Relaxed point defects in Pt3AlSi5 (Imm2)

Each is one defect in a periodic cell, named by the atoms that it adds and removes. Nearby atoms may have rearranged, and its site needn't be the most stable one. Unless it was free, the lattice is the bulk crystal's, which may come from another functional.

P in place of one Pt atom (Al8PPt23Si40), relaxed in r2SCAN:
72
Lattice="8.1604 0 -5.7392 -16.3209 0 0 0 12.2966 0" pbc="T T T"
Pt 0 4.048 -5.707
Pt -8.16 4.058 -5.701
Pt -4.061 4.059 -5.711
Pt 4.061 4.059 -5.711
Pt -8.16 8.239 -5.701
Pt -4.061 8.238 -5.711
Pt 0 8.249 -5.707
Pt 4.061 8.238 -5.711
Al -10.167 0 -4.319
Al -6.153 0 -4.319
Al -2.045 0 -4.318
Al 2.045 0 -4.318
Si -8.16 2.038 -4.269
Si -4.071 1.998 -4.283
Si 0 1.993 -4.299
Si 4.071 1.998 -4.283
Si -10.218 4.093 -4.29
Si -6.102 4.093 -4.29
Si -2.033 4.083 -4.282
Si 2.033 4.083 -4.282
Si -8.16 6.148 -4.331
Si -4.074 6.148 -4.343
Si 0 6.148 -4.343
Si 4.074 6.148 -4.343
Si -10.218 8.204 -4.29
Si -6.102 8.204 -4.29
Si -2.033 8.214 -4.282
Si 2.033 8.214 -4.282
Si -8.16 10.259 -4.269
Si -4.071 10.299 -4.283
Si 0 10.303 -4.299
Si 4.071 10.299 -4.283
Pt -10.206 6.148 -2.932
Pt -6.115 6.148 -2.932
Pt -2.044 6.148 -2.924
Pt 2.044 6.148 -2.924
Pt -10.191 2.071 -2.848
Pt -6.13 2.071 -2.848
Pt -2.033 2.077 -2.826
Pt 2.033 2.077 -2.826
Pt -10.191 10.226 -2.848
Pt -6.13 10.226 -2.848
Pt -2.033 10.219 -2.826
Pt 2.033 10.219 -2.826
Si -2.126 0 -1.51
Si 2.126 0 -1.51
Si 0 2.113 -1.457
Si 0 10.184 -1.457
Si -10.211 0 -1.443
Si -6.11 0 -1.443
Si -12.221 2.063 -1.423
Si -8.16 2.057 -1.41
Si -4.1 2.063 -1.423
Si -14.271 4.165 -1.422
Si -10.191 4.153 -1.432
Si -6.13 4.153 -1.432
Si -2.05 4.165 -1.422
Al -12.237 6.148 -1.431
Al -8.16 6.148 -1.428
Al -4.084 6.148 -1.431
Al 0 6.148 -1.43
Si -14.271 8.132 -1.422
Si -10.191 8.143 -1.432
Si -6.13 8.143 -1.432
Si -2.05 8.132 -1.422
Si -12.221 10.234 -1.423
Si -8.16 10.24 -1.41
Si -4.1 10.234 -1.423
P 0 0 -0.238
Pt -8.16 0 -0.053
Pt -12.266 0 -0.037
Pt -4.054 0 -0.037

P in place of one Al atom (Al7PPt24Si40), relaxed in r2SCAN:
72
Lattice="8.1604 0 -5.7392 -16.3209 0 0 0 12.2966 0" pbc="T T T"
Pt -8.156 4.053 -5.721
Pt -4.11 4.07 -5.68
Pt 0.004 4.075 -5.716
Pt 4.119 4.07 -5.68
Pt -8.157 8.247 -5.721
Pt -4.11 8.23 -5.679
Pt 0.004 8.226 -5.716
Pt 4.119 8.23 -5.679
Si -8.156 6.15 -4.397
Al -6.119 0.002 -4.313
Al -2.039 0.002 -4.315
Al 2.044 0.002 -4.315
Al 6.123 0.002 -4.313
Si -8.158 1.988 -4.305
Si -4.082 1.988 -4.299
Si 0.003 2.018 -4.321
Si 4.088 1.988 -4.299
Si -10.172 4.087 -4.276
Si -6.141 4.087 -4.276
Si -2.048 4.097 -4.299
Si 2.057 4.097 -4.299
Si -4.135 6.15 -4.3
Si 0.004 6.151 -4.276
Si 4.144 6.15 -4.299
Si -10.172 8.214 -4.276
Si -6.141 8.214 -4.276
Si -2.048 8.204 -4.299
Si 2.056 8.203 -4.299
Si -8.158 10.312 -4.305
Si -4.082 10.313 -4.299
Si 0.003 10.283 -4.321
Si 4.088 10.313 -4.299
Pt -2.033 2.099 -2.861
Pt 2.038 2.099 -2.861
Pt -10.161 6.15 -2.89
Pt -6.151 6.15 -2.89
Pt -2.067 6.15 -2.935
Pt 2.076 6.15 -2.934
Pt -2.033 10.202 -2.861
Pt 2.038 10.202 -2.861
Pt -10.193 2.085 -2.841
Pt -6.122 2.085 -2.841
Pt -10.193 10.216 -2.841
Pt -6.122 10.216 -2.84
Si -10.197 0.002 -1.472
Si -6.119 0.002 -1.472
Si -2.033 0.002 -1.49
Si 2.037 0.002 -1.489
Al 0.004 6.15 -1.452
Si -12.25 2.069 -1.424
Si -8.158 2.062 -1.428
Si -4.065 2.069 -1.424
Si 0.003 2.059 -1.438
Si -10.249 4.112 -1.407
Si -6.063 4.112 -1.407
Si -14.279 4.151 -1.43
Si -2.034 4.151 -1.431
Al -12.23 6.15 -1.412
P -8.155 6.15 -1.418
Al -4.082 6.15 -1.412
Si -2.034 8.15 -1.43
Si -14.279 8.15 -1.43
Si -10.249 8.189 -1.407
Si -6.064 8.189 -1.407
Si -12.25 10.232 -1.424
Si -8.158 10.239 -1.428
Si -4.065 10.232 -1.424
Si 0.003 10.241 -1.439
Pt -12.243 0.002 -0.074
Pt -8.158 0.002 -0.062
Pt -4.073 0.002 -0.074
Pt 0.002 0.001 -0.067

P in place of one Si atom (Al8PPt24Si39), relaxed in r2SCAN:
72
Lattice="8.1604 0 -5.7392 -16.3209 0 0 0 12.2966 0" pbc="T T T"
Pt -8.16 4.045 -5.719
Pt -4.063 4.061 -5.72
Pt 0 4.056 -5.707
Pt 4.063 4.061 -5.72
Pt -4.063 8.236 -5.72
Pt 0 8.241 -5.707
Pt 4.063 8.236 -5.72
Pt -8.16 8.252 -5.719
P -8.16 6.148 -4.358
Si -4.077 6.148 -4.351
Si 4.077 6.148 -4.351
Al -10.199 0 -4.303
Al -6.122 0 -4.303
Al -2.04 0 -4.298
Al 2.04 0 -4.298
Si -8.16 1.988 -4.289
Si -4.079 1.995 -4.294
Si 0 1.994 -4.29
Si 4.079 1.995 -4.294
Si -6.092 4.061 -4.299
Si -2.036 4.086 -4.291
Si 2.036 4.086 -4.291
Si 6.092 4.061 -4.299
Si 0 6.148 -4.336
Si -6.092 8.235 -4.299
Si -2.036 8.211 -4.291
Si 2.036 8.211 -4.291
Si 6.092 8.235 -4.299
Si -8.16 10.308 -4.289
Si -4.079 10.301 -4.294
Si 0 10.303 -4.29
Si 4.079 10.301 -4.294
Pt -10.21 6.148 -2.935
Pt -6.111 6.148 -2.935
Pt -2.048 6.148 -2.93
Pt 2.048 6.148 -2.93
Pt -10.198 2.082 -2.834
Pt -6.123 2.082 -2.834
Pt -2.04 2.093 -2.834
Pt 2.04 2.093 -2.834
Pt -10.198 10.214 -2.834
Pt -6.123 10.214 -2.834
Pt -2.04 10.204 -2.834
Pt 2.04 10.204 -2.834
Si -10.2 0 -1.463
Si -6.121 0 -1.463
Si -2.041 0 -1.468
Si 2.041 0 -1.468
Al 0 6.148 -1.455
Si -12.239 2.057 -1.423
Si -8.16 2.057 -1.417
Si -4.081 2.057 -1.423
Si 0 2.067 -1.419
Si -14.276 4.156 -1.423
Si -10.191 4.154 -1.437
Si -6.13 4.154 -1.437
Si -2.045 4.156 -1.423
Al -12.225 6.148 -1.447
Al -8.16 6.148 -1.419
Al -4.096 6.148 -1.447
Si -14.276 8.141 -1.423
Si -10.191 8.143 -1.437
Si -6.13 8.143 -1.437
Si -2.045 8.141 -1.423
Si -12.239 10.239 -1.423
Si -8.16 10.239 -1.417
Si -4.081 10.239 -1.423
Si 0 10.23 -1.419
Pt -12.242 0 -0.056
Pt -8.16 0 -0.053
Pt -4.079 0 -0.056
Pt 0 0 -0.062
